Relaxed point defects in Zr3Si (P42/n)

Each is one defect in a periodic cell, named by the atoms that it adds and removes. Nearby atoms may have rearranged, and its site needn't be the most stable one. Unless it was free, the lattice is the bulk crystal's, which may come from another functional.

One Zr vacancy (Si16Zr47), relaxed in PBEsol:
63
Lattice="0 0 10.7524 10.903 0 0 0 10.903 0" pbc="T T T"
Zr 1.234 2.402 0.146
Zr 4.226 3.027 0.144
Si 8.571 5.936 0.174
Si 7.765 10.397 0.193
Zr 3.657 7.049 1.133
Zr 1.846 9.422 1.187
Zr 5.1 10.146 1.304
Zr 10.137 0.379 1.39
Zr 6.201 5.09 1.393
Zr 7.008 1.828 1.517
Zr 9.337 3.618 1.511
Zr 3.01 1.227 2.542
Zr 2.401 4.282 2.512
Si 5.966 7.723 2.487
Si 10.412 8.667 2.515
Zr 8.54 6.656 2.805
Zr 7.891 9.683 2.838
Si 0.483 2.295 2.876
Si 4.936 3.19 2.88
Zr 1.492 7.247 3.768
Zr 3.872 9.063 3.845
Zr 4.65 5.831 3.962
Zr 0.782 10.533 3.988
Zr 5.819 0.779 4.078
Zr 10.486 4.606 4.142
Zr 9.072 1.57 4.203
Zr 7.252 3.901 4.214
Si 3.183 0.484 5.175
Si 2.249 4.979 5.153
Zr 6.658 7.886 5.219
Zr 9.698 8.469 5.232
Zr 1.21 2.432 5.528
Zr 4.218 3.027 5.515
Si 8.605 5.951 5.567
Si 7.729 10.419 5.574
Zr 3.611 6.999 6.541
Zr 1.825 9.324 6.527
Zr 0.36 6.21 6.68
Zr 5.081 10.139 6.676
Zr 10.133 0.374 6.78
Zr 6.202 5.086 6.769
Zr 6.998 1.825 6.897
Zr 9.351 3.646 6.893
Zr 3.009 1.216 7.914
Zr 2.416 4.244 7.92
Si 5.942 7.725 7.862
Si 10.422 8.626 7.881
Zr 8.471 6.659 8.214
Zr 7.906 9.678 8.216
Si 0.478 2.294 8.272
Si 4.954 3.171 8.255
Zr 1.601 7.281 9.189
Zr 3.892 9.064 9.234
Zr 4.69 5.821 9.372
Zr 0.776 10.522 9.374
Zr 5.833 0.758 9.458
Zr 9.084 1.571 9.594
Zr 7.272 3.874 9.576
Zr 10.547 4.701 9.555
Si 3.204 0.489 10.547
Si 2.264 4.97 10.559
Zr 6.674 7.904 10.605
Zr 9.763 8.396 10.656

One Si vacancy (Si15Zr48), relaxed in PBEsol:
63
Lattice="0 0 10.7524 10.903 0 0 0 10.903 0" pbc="T T T"
Zr 4.227 3.016 0.143
Zr 1.216 2.463 0.169
Si 8.615 5.948 0.189
Si 7.749 10.424 0.214
Zr 3.616 7.014 1.164
Zr 1.837 9.384 1.214
Zr 0.355 6.184 1.303
Zr 5.082 10.157 1.305
Zr 6.208 5.088 1.385
Zr 10.159 0.393 1.496
Zr 7.021 1.844 1.521
Zr 9.312 3.636 1.493
Zr 2.981 1.238 2.546
Zr 2.456 4.231 2.517
Si 5.931 7.728 2.483
Si 10.411 8.613 2.494
Zr 8.471 6.664 2.833
Zr 7.887 9.678 2.844
Si 4.969 3.173 2.88
Zr 1.545 7.258 3.854
Zr 3.886 9.082 3.851
Zr 10.551 4.67 4.025
Zr 4.671 5.822 3.974
Zr 0.791 10.466 4.022
Zr 5.816 0.767 4.068
Zr 9.11 1.548 4.211
Zr 7.29 3.868 4.199
Si 3.168 0.491 5.173
Si 2.258 4.943 5.168
Zr 6.667 7.883 5.221
Zr 9.688 8.464 5.233
Zr 1.184 2.416 5.535
Zr 4.225 3.013 5.514
Si 8.646 5.923 5.56
Si 7.727 10.421 5.573
Zr 3.622 6.994 6.536
Zr 1.83 9.349 6.556
Zr 0.365 6.206 6.677
Zr 5.086 10.149 6.669
Zr 10.13 0.373 6.768
Zr 6.224 5.075 6.754
Zr 7.006 1.833 6.881
Zr 9.357 3.62 6.894
Zr 3.004 1.216 7.912
Zr 2.426 4.226 7.904
Si 5.938 7.727 7.857
Si 10.42 8.636 7.874
Zr 8.471 6.668 8.202
Zr 7.889 9.693 8.216
Si 0.488 2.272 8.281
Si 4.961 3.173 8.253
Zr 1.562 7.287 9.225
Zr 3.9 9.085 9.231
Zr 4.681 5.827 9.354
Zr 0.759 10.539 9.397
Zr 5.831 0.773 9.463
Zr 10.53 4.682 9.466
Zr 7.271 3.901 9.579
Zr 9.108 1.563 9.659
Si 2.276 4.978 10.538
Si 3.179 0.495 10.551
Zr 6.668 7.9 10.599
Zr 9.689 8.481 10.617
